Relaxed structures: I4/mmm Ba2PbO4(001) on Pm-3m KHgF3(100)

1 cell of Ba2PbO4(001) on 1 of KHgF3(100), with [100] along [010]; the film is strained by +4.6% and +4.6% in the plane and −2.7% along its normal. The learned potential PET-MAD placed the film on the substrate, for up to three pairs of terminations. DFT then relaxed up to 6 Å on each side of the interface, with the rest of the substrate held and the rest of the film rigid, and the same atoms of each slab alone.

The interface (6 Ba, 15 F, 5 Hg, 5 K, 12 O and 3 Pb atoms), relaxed in r2SCAN+rVV10:
46
Lattice="4.5102 0 0 0 4.5102 0 0 0 53.76" pbc="T T F"
F 2.127 2.967 7.426
K 4.392 4.198 7.787
F 4.322 1.912 9.182
Hg 2.063 2.162 9.5
F 1.755 4.448 10.027
F 2.729 2.24 11.672
K 4.227 0.005 11.831
F 2.255 0 13.899
F 0 2.255 13.899
Hg 2.255 2.255 13.899
K 0 0 16.154
F 2.255 2.255 16.154
F 2.255 0 18.409
F 0 2.255 18.409
Hg 2.255 2.255 18.409
K 0 0 20.664
F 2.255 2.255 20.664
F 2.255 0 22.919
F 0 2.255 22.919
Hg 2.255 2.255 22.919
K 4.231 0.007 24.954
F 2.756 2.282 25.15
F 1.577 4.501 26.78
Hg 2.143 2.287 27.295
F 4.4 2.405 27.714
Ba 4.504 0.046 29.319
O 2.216 1.54 29.299
O 4.473 1.995 31.344
Pb 2.22 2.01 31.372
O 2.203 4.194 31.363
Ba 4.468 4.256 33.135
O 2.222 1.892 33.467
O 4.472 4.217 35.661
Ba 2.219 1.961 35.958
O 4.478 1.962 37.779
O 2.217 4.215 37.781
Pb 4.473 4.217 37.78
Ba 2.219 1.961 39.602
O 4.471 4.216 39.9
O 2.215 1.97 42.1
Ba 4.467 4.212 42.381
Pb 2.216 1.964 44.215
O 4.47 1.96 44.224
O 2.215 4.219 44.224
Ba 4.477 4.214 46.012
O 2.206 1.966 46.304

The strained slab of I4/mmm Ba2PbO4(001) alone (6 Ba, 12 O and 3 Pb atoms), relaxed in r2SCAN+rVV10:
21
Lattice="4.5102 0 0 0 4.5102 0 0 0 30.24" pbc="T T F"
O 2.204 1.736 6.6
Ba 4.484 4.507 6.875
Pb 2.216 2.009 8.675
O 4.468 1.992 8.665
O 2.212 4.215 8.697
Ba 4.467 4.226 10.505
O 2.215 1.961 10.788
O 4.471 4.223 12.995
Ba 2.217 1.966 13.293
O 4.477 1.968 15.114
O 2.216 4.221 15.116
Pb 4.472 4.223 15.115
Ba 2.218 1.967 16.937
O 4.47 4.222 17.235
O 2.214 1.976 19.435
Ba 4.465 4.218 19.716
Pb 2.215 1.969 21.55
O 4.468 1.966 21.559
O 2.214 4.224 21.558
Ba 4.475 4.22 23.346
O 2.204 1.972 23.639

The interface (6 Ba, 15 F, 5 Hg, 5 K, 12 O and 3 Pb atoms), relaxed in r2SCAN+rVV10:
46
Lattice="4.5102 0 0 0 4.5102 0 0 0 53.76" pbc="T T F"
Hg 2.244 2.246 7.2
F 4.499 2.241 7.331
F 2.241 4.5 7.307
K 4.504 4.496 9.353
F 2.253 2.251 9.479
F 2.255 0 11.723
F 0 2.255 11.723
Hg 2.255 2.255 11.723
K 0 0 13.978
F 2.255 2.255 13.978
F 2.255 0 16.233
F 0 2.255 16.233
Hg 2.255 2.255 16.233
K 0 0 18.488
F 2.255 2.255 18.488
F 2.255 0 20.744
F 0 2.255 20.744
Hg 2.255 2.255 20.744
K 0 4.213 22.821
F 2.274 2.744 22.977
F 0.066 1.72 24.656
Hg 2.339 1.997 25.1
F 2.532 4.266 25.472
K 0.232 4.314 26.952
F 1.695 2.045 27.265
O 4.292 4.342 29.482
Ba 2.223 2.044 29.79
O 4.428 2.068 31.584
O 2.132 4.317 31.586
Pb 4.407 4.318 31.571
Ba 2.155 2.062 33.394
O 4.371 4.328 33.688
O 2.138 2.068 35.891
Ba 4.395 4.322 36.188
Pb 2.139 2.068 38.011
O 4.393 2.066 38.011
O 2.144 4.323 38.009
Ba 4.395 4.322 39.832
O 2.137 2.067 40.13
O 4.391 4.331 42.33
Ba 2.132 2.062 42.611
Pb 4.392 4.324 44.446
O 4.391 2.069 44.454
O 2.135 4.32 44.454
Ba 2.142 2.064 46.242
O 4.382 4.327 46.534
